Relaxed crystal structures

In (Pm-3n), relaxed in r2SCAN+rVV10:
{"group": "Pm-3n", "cell": {"a": 5.952}, "sites": [["In", "2a", 0, 0, 0], ["In", "6c", 0.25, 0, 0.5]]}

In (P-6m2), relaxed in r2SCAN+rVV10:
{"group": "P-6m2", "cell": {"a": 6.728, "c": 24.693}, "sites": [["In", "1a", 0, 0, 0], ["In", "2h", "1/3", "2/3", 0.0626], ["In", "6n", 0.8171, 0.1829, 0.0792], ["In", "2i", "2/3", "1/3", 0.1909], ["In", "6n", 0.1698, 0.8302, 0.1771], ["In", "2g", 0, 0, 0.2815], ["In", "6n", 0.494, 0.506, 0.2879], ["In", "2h", "1/3", "2/3", 0.3978], ["In", "6n", 0.8342, 0.1658, 0.3906], ["In", "1f", "2/3", "1/3", 0.5], ["In", "3k", 0.1622, 0.8378, 0.5]]}

In (P-3m1), no spin, relaxed in r2SCAN+rVV10:
{"group": "P-3m1", "cell": {"a": 6.724, "c": 22.089}, "sites": [["In", "1a", 0, 0, 0], ["In", "2d", "1/3", "2/3", 0.0548], ["In", "6i", 0.8181, 0.1819, 0.0897], ["In", "2d", "2/3", "1/3", 0.2136], ["In", "6i", 0.1734, 0.8266, 0.1977], ["In", "2c", 0, 0, 0.3115], ["In", "6i", 0.4946, 0.5054, 0.3233], ["In", "2d", "1/3", "2/3", 0.4478], ["In", "6i", 0.8379, 0.1621, 0.4372]]}

In (P-3m1), relaxed in r2SCAN+rVV10:
{"group": "P-3m1", "cell": {"a": 6.651, "c": 36.046}, "sites": [["In", "2c", 0, 0, 0.0386], ["In", "2d", "1/3", "2/3", 0.0864], ["In", "6i", 0.8183, 0.1817, 0.0933], ["In", "2c", 0, 0, 0.1609], ["In", "6i", 0.4966, 0.5034, 0.1659], ["In", "2d", "2/3", "1/3", 0.2382], ["In", "6i", 0.1644, 0.8356, 0.2387], ["In", "2d", "1/3", "2/3", 0.313], ["In", "6i", 0.8329, 0.1671, 0.3138], ["In", "2c", 0, 0, 0.3884], ["In", "6i", 0.4996, 0.5004, 0.3885], ["In", "2d", "2/3", "1/3", 0.4629], ["In", "6i", 0.1668, 0.8332, 0.463]]}

In (P4/mmm), relaxed in r2SCAN+rVV10:
{"group": "P4/mmm", "cell": {"a": 6.394, "c": 36.23}, "sites": [["In", "2g", 0, 0, 0.0382], ["In", "8r", 0.2655, 0.2655, 0.0853], ["In", "2g", 0, 0, 0.1505], ["In", "2h", 0.5, 0.5, 0.1586], ["In", "4i", 0, 0.5, 0.1521], ["In", "8r", 0.2463, 0.2463, 0.2227], ["In", "2g", 0, 0, 0.2935], ["In", "2h", 0.5, 0.5, 0.2911], ["In", "4i", 0, 0.5, 0.2919], ["In", "8r", 0.2508, 0.2508, 0.3613], ["In", "2g", 0, 0, 0.431], ["In", "2h", 0.5, 0.5, 0.4309], ["In", "4i", 0, 0.5, 0.4308], ["In", "4k", 0.2505, 0.2505, 0.5]]}

In (Pmmm), relaxed in r2SCAN+rVV10:
{"group": "Pmmm", "cell": {"a": 3.147, "b": 12.613, "c": 38.706}, "sites": [["In", "1a", 0, 0, 0], ["In", "4v", 0.5, 0.1994, 0.0384], ["In", "2q", 0, 0, 0.0869], ["In", "4u", 0, 0.2579, 0.105], ["In", "2r", 0, 0.5, 0.1012], ["In", "4v", 0.5, 0.1208, 0.1626], ["In", "4v", 0.5, 0.3773, 0.1696], ["In", "2q", 0, 0, 0.2317], ["In", "4u", 0, 0.2472, 0.2319], ["In", "2r", 0, 0.5, 0.2365], ["In", "4v", 0.5, 0.1246, 0.2993], ["In", "4v", 0.5, 0.3725, 0.3004], ["In", "2q", 0, 0, 0.3659], ["In", "4u", 0, 0.249, 0.3673], ["In", "2r", 0, 0.5, 0.3661], ["In", "4v", 0.5, 0.1246, 0.4334], ["In", "4v", 0.5, 0.3753, 0.4335], ["In", "1c", 0, 0, 0.5], ["In", "2n", 0, 0.2501, 0.5], ["In", "1g", 0, 0.5, 0.5]]}

In (Pmmm), relaxed in r2SCAN+rVV10:
{"group": "Pmmm", "cell": {"a": 3.209, "b": 18.957, "c": 30.67}, "sites": [["In", "1a", 0, 0, 0], ["In", "4v", 0.5, 0.1327, 0.0505], ["In", "2q", 0, 0, 0.1023], ["In", "4u", 0, 0.2039, 0.1332], ["In", "4u", 0, 0.2876, 0.0469], ["In", "2r", 0, 0.5, 0.0483], ["In", "4v", 0.5, 0.0833, 0.1827], ["In", "4v", 0.5, 0.3086, 0.1968], ["In", "4v", 0.5, 0.3878, 0.1082], ["In", "2q", 0, 0, 0.2619], ["In", "4u", 0, 0.185, 0.253], ["In", "4u", 0, 0.4174, 0.253], ["In", "2r", 0, 0.5, 0.1655], ["In", "4v", 0.5, 0.0884, 0.3357], ["In", "4v", 0.5, 0.2558, 0.3332], ["In", "4v", 0.5, 0.4182, 0.3396], ["In", "2q", 0, 0, 0.4151], ["In", "4u", 0, 0.1683, 0.4162], ["In", "4u", 0, 0.3329, 0.4182], ["In", "2r", 0, 0.5, 0.421], ["In", "2p", 0.5, 0.0823, 0.5], ["In", "2p", 0.5, 0.2475, 0.5], ["In", "2p", 0.5, 0.4147, 0.5]]}

In (P-6m2), relaxed in r2SCAN+rVV10:
{"group": "P-6m2", "cell": {"a": 6.62, "c": 39.052}, "sites": [["In", "2g", 0, 0, 0.0353], ["In", "2h", "1/3", "2/3", 0.0792], ["In", "6n", 0.8207, 0.1793, 0.0875], ["In", "2i", "2/3", "1/3", 0.1576], ["In", "6n", 0.1693, 0.8307, 0.1519], ["In", "2g", 0, 0, 0.2194], ["In", "6n", 0.4979, 0.5021, 0.2228], ["In", "2h", "1/3", "2/3", 0.2929], ["In", "6n", 0.8343, 0.1657, 0.2913], ["In", "2i", "2/3", "1/3", 0.3608], ["In", "6n", 0.1661, 0.8339, 0.3613], ["In", "2g", 0, 0, 0.4306], ["In", "6n", 0.5, 0.5, 0.4303], ["In", "1d", "1/3", "2/3", 0.5], ["In", "3k", 0.8329, 0.1671, 0.5]]}
